Relaxed structures from a DFT study of Na on Ga's site at the threading mixed (a+c) dislocation in GaN (P63mc)

They can include metastable forms and reference structures, such as a clean host or a free molecule. Learned potentials proposed many of the starting structures, and made any amorphous part.

The defect in the dipole's cell (Ga335N336Na, charge -2), relaxed in r2SCAN:
672
Lattice="19.2073 -19.3712 2.4399 18.9034 19.3712 -3.2153 0 0 10.3674" pbc="T T T"
N 16.979 11.992 -1.852
N 21.717 9.216 -1.77
N 23.348 11.996 -1.783
N 20.186 11.984 -1.742
N 15.534 14.842 -1.729
Ga 13.689 10.177 -1.564
N 18.763 14.769 -1.62
N 21.944 14.763 -1.617
Ga 28.044 7.449 -1.505
Ga 26.454 10.162 -1.366
N 20.646 17.538 -1.407
N 17.472 17.575 -1.408
Ga 16.899 10.123 -1.269
Ga 15.353 12.949 -1.298
Ga 24.915 7.425 -1.2
Ga 23.304 10.159 -1.172
Ga 24.945 12.915 -1.175
Ga 26.62 4.717 -1.131
Ga 18.549 7.354 -1.139
Ga 21.758 7.39 -1.084
Ga 20.119 10.135 -1.14
Ga 18.583 12.899 -1.107
Ga 21.783 12.907 -1.074
Ga 17.166 15.695 -0.96
Ga 20.334 4.616 -0.917
Ga 23.508 4.65 -0.944
Ga 20.376 15.673 -0.913
Ga 28.591 2.083 -0.808
Ga 25.453 1.915 -0.709
Ga 19.088 18.45 -0.688
Ga 35.359 1.001 -0.604
Ga 32.205 1.271 -0.615
Ga 19.138 1.827 -0.631
Ga 22.298 1.867 -0.644
Ga 30.329 -0.525 -0.521
Ga 27.371 -0.813 -0.377
N 32.569 4.79 -0.362
Ga 24.222 -0.892 -0.349
N 7.082 4.636 -0.278
Ga 12.851 0.54 -0.128
Ga 34.171 3.791 -0.106
N 10.358 4.572 -0.112
N 8.858 7.383 -0.069
Ga 9.886 0.842 0.034
Ga 6.739 0.913 0.047
Ga 3.577 0.921 0.064
N 10.52 10.177 0.077
N 12.123 7.313 0.217
Ga 16.791 -3.796 0.315
Ga 29.598 -3.623 0.258
Ga 5.448 3.696 0.269
Ga 8.659 3.666 0.334
N 29.559 4.796 0.271
N 31.457 -4.352 0.362
N 13.732 4.401 0.414
N 27.984 7.471 0.435
N 13.734 10.162 0.412
Ga 7.211 6.468 0.452
Ga 11.931 3.58 0.56
Ga 10.431 6.417 0.638
N 15.335 7.279 0.592
N 26.411 10.184 0.578
Ga 31.338 -6.258 0.7
N 12.207 -4.77 0.731
Ga 31.192 4.057 0.723
N 24.893 7.421 0.746
N 16.925 10.125 0.698
N 15.391 12.97 0.673
Ga 15.4 -6.585 0.836
N 26.594 4.693 0.811
N 18.568 7.333 0.824
N 20.122 10.137 0.818
N 23.284 10.169 0.778
N 24.903 12.947 0.774
N 10.647 -7.435 0.89
N 17.125 4.505 0.924
Ga 29.61 6.598 0.889
N 21.761 7.378 0.87
Ga 12.085 9.211 0.858
N 18.586 12.918 0.853
N 21.761 12.93 0.879
N 33.504 -1.65 1.045
N 20.358 4.585 1.043
N 23.518 4.628 1.008
Ga 13.677 6.296 1.02
N 17.155 15.731 1.002
N 20.345 15.708 1.042
Ga 13.847 -9.268 1.078
N 28.637 2.007 1.144
Ga 28.022 9.271 1.065
Ga 13.698 12.05 1.072
N 7.557 -7.386 1.243
Ga 13.849 -4.057 1.19
Ga 33.073 -3.566 1.24
N 25.479 1.883 1.248
Ga 15.277 9.18 1.19
Ga 12.28 -6.583 1.34
N 9.232 -4.667 1.274
N 32.225 1.354 1.324
N 16.004 1.641 1.347
N 19.16 1.783 1.328
N 22.321 1.839 1.313
Ga 26.504 6.532 1.314
Ga 24.882 9.25 1.346
N 19.052 18.496 1.267
N 30.298 -0.541 1.415
N 35.362 1.038 1.355
Ga 28.196 3.833 1.403
Ga 16.951 6.404 1.403
Ga 18.509 9.205 1.41
Ga 16.932 11.99 1.369
Ga 15.439 14.814 1.427
Ga 10.696 -9.24 1.505
N 6.172 -4.608 1.506
Ga 20.188 6.454 1.548
Ga 23.37 6.482 1.518
Ga 21.718 9.228 1.46
Ga 20.161 11.979 1.484
Ga 23.345 11.993 1.451
N 11.204 -1.986 1.566
N 21.068 -0.961 1.647
N 24.225 -0.92 1.605
N 27.349 -0.841 1.572
Ga 15.588 3.519 1.574
Ga 18.715 14.748 1.587
Ga 21.915 14.748 1.61
N 8.065 -1.851 1.691
N 14.759 -1.367 1.701
N 17.895 -1.054 1.716
Ga 18.803 3.656 1.738
Ga 25.133 3.737 1.672
Ga 9.169 -6.505 1.786
N 4.907 -1.831 1.773
Ga 35.144 -0.86 1.776
N 12.831 0.568 1.802
Ga 21.993 3.701 1.761
N 34.145 3.873 1.828
Ga 17.428 17.535 1.814
Ga 20.608 17.515 1.817
Ga 10.836 -3.823 1.855
N 23.008 -3.71 1.919
N 26.196 -3.675 1.927
Ga 32.117 -0.596 1.887
N 19.861 -3.747 2.009
N 3.6 0.943 2.019
N 6.762 0.938 2.001
N 9.899 0.88 1.985
Ga 23.961 0.951 2.026
Ga 27.139 1.033 1.962
Ga 30.335 1.419 2.007
N 23.074 -14.725 2.129
N 24.807 -6.465 2.145
Ga 7.774 -3.709 2.143
Ga 17.663 0.835 2.097
Ga 20.799 0.913 2.066
Ga 33.841 2.015 2.136
N 19.909 -14.713 2.201
N 24.826 -11.974 2.248
N 21.616 -6.488 2.176
N 29.424 -3.555 2.167
Ga 14.653 0.581 2.246
N 5.469 3.715 2.226
N 21.631 -11.978 2.272
N 23.265 -9.228 2.251
N 26.481 -9.21 2.302
N 28.049 -6.424 2.273
N 16.766 -3.88 2.251
Ga 4.642 -3.691 2.268
Ga 25.869 -1.796 2.338
Ga 29.016 -1.671 2.308
N 8.686 3.696 2.296
N 16.789 -14.647 2.397
N 18.477 -11.964 2.439
N 20.091 -9.245 2.358
N 18.47 -6.536 2.369
Ga 19.549 -1.881 2.428
Ga 22.708 -1.839 2.361
Ga 12.878 -1.395 2.405
Ga 9.709 -1.003 2.39
N 7.225 6.477 2.411
Ga 19.619 -18.446 2.544
Ga 16.389 -2.033 2.529
Ga 3.354 -0.923 2.505
Ga 6.527 -0.93 2.46
N 11.959 3.594 2.515
N 31.073 3.786 2.542
N 16.937 -9.253 2.623
Ga 24.648 -4.586 2.632
N 10.464 6.426 2.604
Ga 21.481 -15.682 2.734
N 31.356 -6.372 2.681
Ga 21.481 -4.621 2.673
Ga 27.868 -4.518 2.733
Ga 11.563 1.703 2.715
Ga 2.047 1.846 2.747
Ga 5.215 1.849 2.72
Ga 8.388 1.819 2.729
N 15.336 -11.931 2.763
Ga 23.237 -7.371 2.829
N 15.34 -6.558 2.775
N 29.546 6.547 2.827
N 12.121 9.195 2.831
Ga 18.346 -15.666 2.852
Ga 20.066 -12.915 2.948
Ga 23.225 -12.907 2.854
Ga 21.698 -10.151 2.935
Ga 24.875 -10.126 2.902
Ga 20.088 -7.408 2.945
Ga 26.445 -7.331 2.874
Ga 18.384 -4.681 2.853
Ga 7.098 4.611 2.944
Ga 32.676 4.693 2.882
Ga 28.085 -10.117 3.023
N 13.788 -9.237 3.018
N 13.728 -3.779 3.008
N 13.74 6.296 2.998
N 27.973 9.246 3.006
N 13.747 12.069 3.027
Ga 18.554 -10.16 3.122
Ga 29.684 -7.29 3.114
Ga 10.362 4.536 3.101
Ga 8.845 7.375 3.149
Ga 16.941 -12.882 3.188
N 12.205 -11.892 3.208
Ga 16.969 -7.438 3.237
N 33.121 -3.538 3.244
N 15.317 9.171 3.16
N 12.216 -6.526 3.279
Ga 15.318 -4.72 3.331
Ga 31.327 -4.483 3.308
N 28.097 3.752 3.339
N 26.448 6.494 3.257
N 24.856 9.235 3.292
Ga 10.475 10.187 3.301
N 16.97 12.002 3.336
N 10.639 -9.205 3.446
N 16.983 6.38 3.368
Ga 12.083 7.31 3.428
N 18.532 9.198 3.371
N 21.716 9.217 3.414
N 20.185 11.985 3.441
N 23.348 11.995 3.401
N 15.558 14.86 3.416
Ga 15.415 -10.142 3.455
N 15.541 3.521 3.518
Ga 29.702 4.745 3.515
N 20.181 6.43 3.505
N 23.338 6.453 3.468
N 18.778 14.768 3.549
Ga 13.831 -12.804 3.607
N 25.063 3.69 3.618
Ga 13.769 4.429 3.649
Ga 13.681 10.189 3.636
N 21.949 14.762 3.564
Ga 13.842 -7.444 3.676
N 9.11 -6.463 3.73
N 35.106 -0.819 3.727
N 18.765 3.623 3.696
N 21.941 3.66 3.715
Ga 28.045 7.448 3.679
N 10.74 -3.74 3.79
N 32.082 -0.574 3.826
Ga 15.3 7.303 3.803
Ga 26.454 10.162 3.817
N 20.648 17.54 3.774
N 17.476 17.586 3.778
Ga 12.267 -10.108 3.877
N 27.063 0.992 3.919
N 30.28 1.351 3.946
Ga 16.894 10.128 3.915
Ga 15.337 12.96 3.893
Ga 12.355 -4.727 3.977
N 17.613 0.792 4.046
N 20.74 0.864 4.019
N 23.889 0.902 3.981
Ga 18.547 7.356 4.044
Ga 24.914 7.425 3.983
Ga 20.118 10.135 4.044
Ga 23.303 10.159 4.011
Ga 24.946 12.915 4.008
Ga 10.712 -7.417 4.134
N 7.709 -3.66 4.088
N 33.838 2.093 4.084
Ga 17.083 4.561 4.136
Ga 26.619 4.717 4.051
Ga 21.758 7.391 4.1
Ga 18.584 12.899 4.078
Ga 21.784 12.907 4.109
N 4.594 -3.651 4.219
Ga 33.439 -1.777 4.232
N 14.615 0.55 4.179
Ga 23.506 4.651 4.239
Ga 17.234 15.704 4.241
N 22.64 -1.89 4.314
N 25.797 -1.847 4.291
N 28.928 -1.724 4.252
N 12.824 -1.325 4.341
N 9.65 -0.953 4.349
Ga 20.332 4.617 4.267
Ga 20.391 15.674 4.271
N 19.489 -1.936 4.383
N 6.471 -0.884 4.416
Ga 28.584 2.081 4.374
N 19.637 -18.418 4.5
Ga 7.581 -7.388 4.484
Ga 9.26 -4.692 4.517
N 16.382 -2.113 4.479
N 3.308 -0.881 4.459
Ga 22.292 1.868 4.539
Ga 25.445 1.918 4.471
Ga 19.101 18.459 4.498
N 21.412 -4.667 4.624
N 24.582 -4.628 4.587
Ga 35.329 0.968 4.564
Ga 32.193 1.251 4.567
Ga 15.982 1.721 4.568
Ga 19.134 1.828 4.552
N 21.496 -15.661 4.687
Ga 6.162 -4.623 4.742
N 27.781 -4.587 4.669
Ga 30.3 -0.533 4.675
N 11.501 1.781 4.672
N 2.002 1.889 4.7
N 5.172 1.888 4.675
N 8.348 1.863 4.685
N 18.347 -15.638 4.801
N 23.228 -12.896 4.808
N 23.198 -7.394 4.782
N 26.415 -7.364 4.835
N 18.298 -4.741 4.797
Ga 11.152 -2.072 4.8
Ga 24.201 -0.89 4.836
Ga 27.326 -0.801 4.808
N 32.57 4.787 4.821
N 20.055 -12.901 4.897
N 21.675 -10.154 4.886
N 24.867 -10.133 4.859
N 20.034 -7.432 4.892
Ga 8.031 -1.883 4.917
Ga 14.732 -1.281 4.939
Ga 17.876 -0.991 4.938
Ga 21.046 -0.923 4.875
N 7.078 4.632 4.905
N 28.092 -10.137 4.986
Ga 4.874 -1.853 5.001
N 16.911 -12.859 5.129
N 18.514 -10.162 5.066
N 29.666 -7.342 5.072
Ga 22.982 -3.679 5.149
Ga 12.85 0.54 5.056
Ga 34.167 3.778 5.076
N 10.357 4.569 5.072
N 8.851 7.373 5.115
N 16.896 -7.469 5.179
N 31.055 -4.489 5.174
Ga 19.847 -3.708 5.243
Ga 26.158 -3.644 5.17
Ga 9.885 0.842 5.218
Ga 3.571 0.919 5.247
Ga 6.736 0.913 5.23
Ga 18.094 -17.505 5.261
N 15.196 -4.811 5.268
Ga 29.35 -3.568 5.294
N 10.497 10.15 5.269
Ga 19.955 -14.755 5.436
Ga 23.106 -14.753 5.358
N 15.359 -10.155 5.396
Ga 21.616 -6.462 5.409
Ga 24.789 -6.434 5.371
N 12.123 7.308 5.401
N 13.769 -12.831 5.546
Ga 21.66 -11.991 5.505
Ga 24.836 -11.98 5.475
Ga 23.272 -9.217 5.481
Ga 26.469 -9.197 5.525
Ga 28.006 -6.385 5.499
Ga 16.787 -3.796 5.499
Ga 5.444 3.694 5.452
Ga 8.657 3.665 5.517
N 29.561 4.8 5.453
Ga 16.858 -14.708 5.637
Ga 20.118 -9.238 5.595
N 13.766 -7.478 5.616
Ga 18.492 -6.508 5.61
N 13.732 4.399 5.598
Ga 7.207 6.463 5.636
N 27.985 7.472 5.619
N 13.747 10.145 5.602
Ga 18.527 -11.987 5.678
Ga 11.93 3.579 5.744
N 12.205 -10.133 5.816
Ga 10.429 6.416 5.82
N 15.338 7.272 5.775
N 26.411 10.184 5.762
Ga 16.986 -9.265 5.865
Ga 31.234 -6.296 5.899
N 12.206 -4.77 5.915
Ga 31.193 4.059 5.905
N 24.893 7.422 5.929
N 16.928 10.123 5.881
N 15.395 12.984 5.857
Ga 15.405 -11.969 6.004
Ga 15.398 -6.585 6.02
N 26.59 4.698 5.993
N 18.568 7.332 6.008
Ga 12.086 9.212 6.034
N 20.124 10.134 6.001
N 23.285 10.168 5.961
N 18.594 12.917 6.037
N 24.905 12.946 5.957
N 10.647 -7.435 6.074
N 17.125 4.502 6.107
Ga 29.611 6.6 6.072
N 21.76 7.378 6.054
N 21.765 12.928 6.063
N 33.52 -1.578 6.198
N 20.356 4.585 6.227
N 23.514 4.632 6.19
Ga 13.677 6.294 6.202
Ga 28.023 9.272 6.249
Ga 13.661 12.076 6.222
N 17.239 15.735 6.194
N 20.375 15.709 6.225
Ga 13.846 -9.269 6.262
N 28.631 2.021 6.324
N 7.557 -7.387 6.426
Ga 13.847 -4.057 6.374
N 25.466 1.897 6.428
Ga 15.278 9.175 6.371
Ga 12.275 -11.933 6.451
Ga 12.279 -6.583 6.524
N 9.233 -4.666 6.457
N 35.369 1.068 6.524
N 32.227 1.372 6.504
N 16.003 1.641 6.53
N 19.158 1.783 6.511
N 22.316 1.841 6.496
Ga 26.504 6.536 6.497
Ga 24.882 9.25 6.529
Ga 16.931 11.989 6.546
N 19.079 18.505 6.451
N 30.289 -0.505 6.602
Ga 28.195 3.844 6.584
Ga 16.952 6.401 6.586
Ga 18.51 9.204 6.593
Ga 21.719 9.227 6.644
Ga 23.348 11.991 6.635
Ga 10.695 -9.24 6.689
N 6.174 -4.608 6.689
Ga 33.476 -3.396 6.717
N 11.203 -1.986 6.75
N 27.307 -0.792 6.748
Ga 20.188 6.454 6.731
Ga 23.37 6.484 6.702
Ga 20.166 11.975 6.667
Ga 15.537 14.808 6.684
N 21.062 -0.961 6.831
N 24.21 -0.914 6.789
Ga 15.587 3.519 6.757
Ga 18.761 14.743 6.787
Ga 21.932 14.745 6.797
N 8.065 -1.85 6.874
N 14.757 -1.368 6.885
N 17.891 -1.054 6.9
Ga 18.803 3.656 6.921
Ga 21.991 3.702 6.945
Ga 25.129 3.745 6.856
Ga 9.169 -6.505 6.97
Ga 10.836 -3.823 7.038
N 4.908 -1.831 6.956
Ga 35.177 -0.805 6.969
N 12.83 0.569 6.986
N 34.145 3.882 7.011
Ga 17.46 17.543 6.999
Ga 20.624 17.515 7.003
N 22.988 -3.71 7.104
N 26.144 -3.666 7.124
N 29.214 -3.43 7.146
Ga 32.107 -0.571 7.08
Ga 27.125 1.061 7.149
N 18.049 -17.455 7.213
N 19.852 -3.748 7.194
N 3.601 0.945 7.202
N 6.762 0.939 7.185
N 9.899 0.881 7.169
Ga 20.797 0.913 7.25
Ga 23.957 0.955 7.21
Ga 30.335 1.445 7.191
N 23.07 -14.727 7.313
N 24.797 -6.465 7.329
Ga 7.775 -3.708 7.326
Ga 17.662 0.835 7.281
Ga 33.843 2.026 7.323
N 19.902 -14.72 7.385
N 24.824 -11.975 7.433
N 23.261 -9.23 7.435
N 21.61 -6.489 7.361
N 16.762 -3.881 7.436
Ga 14.653 0.581 7.429
N 5.471 3.718 7.41
N 21.628 -11.982 7.456
N 20.088 -9.248 7.542
N 26.477 -9.208 7.487
N 28.041 -6.401 7.466
Ga 4.646 -3.691 7.451
Ga 22.701 -1.839 7.546
Ga 25.86 -1.788 7.52
Ga 28.973 -1.627 7.467
N 8.686 3.698 7.479
N 16.783 -14.655 7.58
N 18.474 -11.968 7.623
N 18.468 -6.537 7.554
Ga 19.545 -1.881 7.613
Ga 12.877 -1.395 7.589
Ga 9.709 -1.002 7.573
Ga 6.528 -0.929 7.644
N 7.229 6.484 7.596
Ga 19.608 -18.451 7.726
Ga 16.387 -2.033 7.713
Ga 3.358 -0.921 7.688
N 11.958 3.595 7.699
N 31.072 3.79 7.724
N 16.936 -9.255 7.807
N 31.342 -6.499 7.802
Ga 24.628 -4.587 7.821
N 10.464 6.429 7.788
Ga 21.477 -15.685 7.917
N 15.336 -11.933 7.946
Ga 21.471 -4.623 7.859
Ga 27.885 -4.475 7.908
Ga 11.563 1.704 7.898
Ga 2.05 1.85 7.931
Ga 8.388 1.82 7.913
Ga 5.216 1.852 7.904
Ga 18.337 -15.677 8.033
Ga 23.223 -12.908 8.038
Ga 23.234 -7.373 8.012
N 15.339 -6.559 7.959
Ga 18.38 -4.683 8.037
N 29.546 6.548 8.011
N 12.126 9.193 8.011
Ga 20.063 -12.919 8.131
Ga 21.696 -10.154 8.119
Ga 24.873 -10.125 8.085
Ga 20.085 -7.411 8.129
Ga 26.447 -7.323 8.052
Ga 7.101 4.616 8.128
Ga 32.676 4.696 8.067
Ga 28.076 -10.127 8.21
N 13.788 -9.238 8.202
N 13.727 -3.779 8.192
N 13.74 6.296 8.181
N 27.973 9.247 8.19
N 13.761 12.051 8.214
Ga 18.552 -10.163 8.306
Ga 29.708 -7.292 8.286
Na 31.186 -4.217 8.297
Ga 10.362 4.538 8.284
Ga 8.852 7.385 8.333
N 15.324 9.164 8.345
Ga 16.938 -12.887 8.371
N 12.206 -11.892 8.392
Ga 16.968 -7.44 8.421
N 26.448 6.494 8.441
N 12.217 -6.526 8.463
Ga 15.317 -4.721 8.515
N 28.098 3.754 8.522
N 24.856 9.235 8.476
Ga 10.5 10.21 8.475
Ga 15.415 -10.144 8.639
N 10.64 -9.205 8.63
N 33.412 -3.379 8.553
N 16.984 6.378 8.553
Ga 12.083 7.311 8.609
N 18.535 9.194 8.555
N 15.541 3.52 8.702
Ga 29.702 4.747 8.7
N 20.183 6.428 8.689
N 23.338 6.453 8.652
Ga 13.832 -12.806 8.79
N 25.066 3.69 8.803
Ga 13.769 4.429 8.833
Ga 13.842 -7.445 8.86
N 9.111 -6.463 8.913
N 35.177 -0.75 8.915
N 18.766 3.622 8.881
N 21.943 3.659 8.899
N 10.741 -3.74 8.973
N 32.122 -0.549 9.011
Ga 15.302 7.299 8.986
Ga 12.268 -10.109 9.06
N 27.075 0.993 9.11
N 30.294 1.367 9.134
Ga 12.355 -4.728 9.161
N 17.616 0.792 9.231
N 20.745 0.863 9.204
N 23.897 0.901 9.166
Ga 10.713 -7.418 9.318
N 7.713 -3.659 9.271
N 33.852 2.108 9.273
Ga 17.084 4.559 9.32
N 4.605 -3.651 9.402
N 28.979 -1.728 9.435
N 14.617 0.55 9.362
N 22.656 -1.889 9.501
N 25.829 -1.842 9.479
Ga 33.536 -1.686 9.458
N 12.826 -1.326 9.525
N 9.653 -0.952 9.533
N 19.496 -1.936 9.568
N 3.319 -0.879 9.642
N 6.476 -0.883 9.599
N 19.639 -18.412 9.683
Ga 7.583 -7.388 9.667
Ga 9.263 -4.692 9.701
N 16.386 -2.112 9.664
N 21.432 -4.663 9.81
N 24.634 -4.62 9.781
Ga 15.984 1.72 9.752
N 21.498 -15.658 9.871
Ga 6.168 -4.624 9.926
N 27.957 -4.545 9.901
N 11.502 1.782 9.856
N 2.011 1.893 9.884
N 5.177 1.89 9.858
N 8.351 1.865 9.869
N 18.35 -15.629 9.981
N 23.231 -12.892 9.992
N 24.875 -10.125 10.043
N 23.212 -7.388 9.967
N 26.443 -7.346 10.018
N 18.306 -4.739 9.981
Ga 11.153 -2.072 9.984
N 20.057 -12.897 10.08
N 21.68 -10.15 10.07
N 20.04 -7.429 10.076
Ga 8.035 -1.883 10.101
Ga 14.735 -1.281 10.123
Ga 17.881 -0.992 10.122
Ga 21.056 -0.925 10.058
N 28.105 -10.119 10.177
Ga 4.881 -1.853 10.185
N 16.913 -12.855 10.313
N 18.517 -10.159 10.25
N 29.736 -7.289 10.274
Ga 23.01 -3.678 10.332
Ga 26.236 -3.636 10.339
Ga 18.102 -17.491 10.444
N 16.899 -7.468 10.363
Ga 19.858 -3.708 10.426
Ga 23.108 -14.75 10.542
N 15.2 -4.81 10.452
Ga 19.958 -14.751 10.619
N 15.36 -10.154 10.58
Ga 21.624 -6.46 10.592
Ga 24.806 -6.43 10.555
N 13.769 -12.829 10.73
Ga 21.663 -11.988 10.688
Ga 24.84 -11.974 10.658
Ga 23.277 -9.212 10.665
Ga 26.478 -9.186 10.709
Ga 28.046 -6.382 10.677
Ga 16.86 -14.703 10.821
Ga 20.121 -9.236 10.778
N 13.767 -7.477 10.8
Ga 18.496 -6.507 10.794
Ga 18.529 -11.984 10.861
N 12.206 -10.132 11
Ga 16.988 -9.264 11.049
Ga 15.405 -11.967 11.188
Ga 12.275 -11.931 11.635
N 18.07 -17.433 12.398
